Relaxed structures from a DFT study of interstitial H in La2O3 (P-3m1)

They can include metastable forms and reference structures, such as a clean host or a free molecule. Learned potentials proposed many of the starting structures, and made any amorphous part.

A periodic cell (HLa48O72, net moment 1 μB), relaxed in HSE06:
121
Lattice="0 13.6321 0 11.8057 -6.816 0 0 -6.816 -12.254" pbc="T T T"
O 9.836 -10.226 -12.252
O 7.872 -6.816 -12.25
O 1.971 -3.41 -12.252
O 9.841 -3.411 -12.252
O 3.936 0 -12.25
O 7.871 0.003 -12.253
O 1.966 3.405 -12.252
La 5.905 -7.952 -10.736
La 9.838 -7.952 -10.735
La 0.001 -4.542 -10.738
La 3.934 -4.545 -10.739
La 7.872 -4.546 -10.736
La 1.969 -1.136 -10.735
La 5.902 -1.135 -10.736
La 9.837 -1.138 -10.739
La 0.001 2.273 -10.738
La 3.935 2.27 -10.736
La 7.873 2.271 -10.739
La 1.97 5.678 -10.739
O 7.872 -9.088 -10.083
O 1.967 -5.682 -10.086
O 5.904 -5.68 -10.084
O 9.839 -5.681 -10.082
O 0.001 -2.273 -10.084
O 3.936 -2.272 -10.083
O 7.871 -2.273 -10.085
O 1.968 1.136 -10.082
O 5.904 1.136 -10.083
O 9.841 1.135 -10.086
O 0.001 4.544 -10.085
O 3.936 4.543 -10.085
O 5.904 -7.953 -8.299
O 9.841 -7.951 -8.297
O 0.001 -4.544 -8.299
O 3.936 -4.545 -8.3
O 7.871 -4.544 -8.297
O 1.967 -1.135 -8.297
O 5.904 -1.137 -8.299
O 9.839 -1.136 -8.3
O 0.001 2.271 -8.298
O 3.936 2.272 -8.297
O 7.872 2.271 -8.3
O 1.969 5.68 -8.3
La 5.902 -5.681 -7.646
La 9.838 -5.679 -7.644
La 0.001 -2.275 -7.644
La 3.934 -2.272 -7.644
La 7.872 -2.271 -7.646
La 1.97 1.137 -7.644
La 5.905 1.135 -7.646
La 9.838 1.135 -7.647
La 0.001 4.542 -7.645
La 3.936 4.545 -7.646
La 7.873 4.544 -7.644
La 1.969 7.951 -7.647
O 7.87 -6.82 -6.129
O 1.971 -3.407 -6.131
O 5.904 -3.41 -6.126
O 9.841 -3.405 -6.13
O 0.001 0 -6.12
O 3.937 -0.004 -6.129
O 7.871 -0.001 -6.132
O 1.966 3.411 -6.13
O 5.903 3.406 -6.126
O 9.836 3.409 -6.131
O 0.001 6.817 -6.127
O 3.936 6.815 -6.132
La 9.842 -7.95 -4.607
La 3.934 -4.544 -4.611
La 7.86 -4.538 -4.614
La 1.965 -1.134 -4.607
La 5.902 -1.135 -4.611
La 9.839 -1.139 -4.612
La 0.001 2.267 -4.607
La 3.947 2.278 -4.614
La 7.873 2.272 -4.611
La 1.969 5.677 -4.612
La 5.906 5.681 -4.611
La 0.001 9.075 -4.614
O 9.817 -5.668 -3.963
O 3.937 -2.273 -3.959
O 7.87 -2.27 -3.957
O 1.99 1.148 -3.963
O 5.906 1.135 -3.957
O 9.838 1.133 -3.957
O 0.001 4.545 -3.959
O 3.937 4.546 -3.957
O 7.87 4.543 -3.959
O 1.97 7.949 -3.957
O 5.901 7.951 -3.957
O 0.001 11.334 -3.963
H 0.001 -0.001 -3.065
O 7.87 -4.544 -2.17
O 1.991 -1.149 -2.166
O 5.906 -1.136 -2.171
O 9.838 -1.134 -2.171
O 0.001 2.297 -2.166
O 3.937 2.272 -2.17
O 7.87 2.269 -2.171
O 1.97 5.682 -2.171
O 5.901 5.68 -2.171
O 9.817 5.667 -2.165
O 0.001 9.086 -2.17
O 3.937 9.085 -2.171
La 9.843 -5.683 -1.521
La 3.947 -2.279 -1.515
La 7.874 -2.273 -1.517
La 1.965 1.133 -1.521
La 5.902 1.134 -1.517
La 9.839 1.138 -1.517
La 3.934 4.543 -1.517
La 7.86 4.537 -1.515
La 0.001 4.556 -1.515
La 1.969 7.954 -1.517
La 5.906 7.95 -1.517
La 0.001 11.364 -1.522
O 5.903 -3.407 -0.002
O 0.001 -0.001 -0.01
O 3.937 0.003 0.001
O 5.904 3.409 -0.002
O 0.001 6.814 -0.002
